Crystal record: CsRb3Mg4Bi4 (I4mm)

This crystal was modelled from CsMgBi (P4/nmm; itself a constructed crystal) by replacing 75% of the Cs by Rb in an ordered pattern.

HSE06: hybrid DFT, gave the structure
r2SCAN: meta-GGA DFT, relaxed for itself
MACE-MPA-0: machine-learned potential, relaxed for itself
PBEsol: plane-wave DFT, relaxed for itself

Computing times, on virtual CPUs of a shared AMD EPYC server
Method | k-points | One run
HSE06 | 4×4×4 | 71 s on 6 CPUs
PBEsol | 4×4×4 | 49 s on 1 CPU
r2SCAN | 4×4×4 | 84 s on 1 CPU
MACE-MPA-0 | n/a | under 1 s on 1 CPU
One run is the wall time to compute the 12-atom cell from scratch, at fixed geometry with those k-points, plus any analysis of its bands, orbitals and charges, which differs between methods.

Spin-orbit coupling is left out of the properties listed below, though the crystal holds Bi.

Property | HSE06 | r2SCAN | MACE-MPA-0 | PBEsol
Band gap (eV) | 0.88 | 0.85 | n/a | 0.40
Formation energy (eV/atom) | −0.574 | −0.621 | −0.464 | −0.501
Volume per atom (Å³) | 36.86 | 36.78 | 37.66 | 35.75
Bulk modulus (GPa) | n/a | n/a | 18 | 19
Harmonic-mean electron mass (m_e) | n/a | 0.100 | n/a | 0.062
Harmonic-mean hole mass (m_e) | n/a | 0.44 | n/a | 0.39
Shear modulus (GPa) | n/a | n/a | 11 | 12

In HSE06 the gap is indirect.

At 0 K, HSE06 finds no imaginary vibration at the zone centre.

The crystal is tetragonal (I4mm). Its primitive cell in fractional coordinates:
a, b, c = 7.054, 7.054, 10.192 Å; α, β, γ = 110.25°, 110.25°, 90°
Mg 0.0005 0.0005 0.9988
Mg 0.4983 0.4983 0.9988
Mg 0.0005 0.4983 0.9988
Mg 0.4983 0.0005 0.9988
Rb 0.9205 0.9205 0.3411
Rb 0.578 0.078 0.656
Rb 0.078 0.578 0.656
Cs 0.4291 0.4291 0.3583
Bi 0.1529 0.1529 0.8058
Bi 0.6562 0.6562 0.8124
Bi 0.3438 0.8438 0.1876
Bi 0.8438 0.3438 0.1876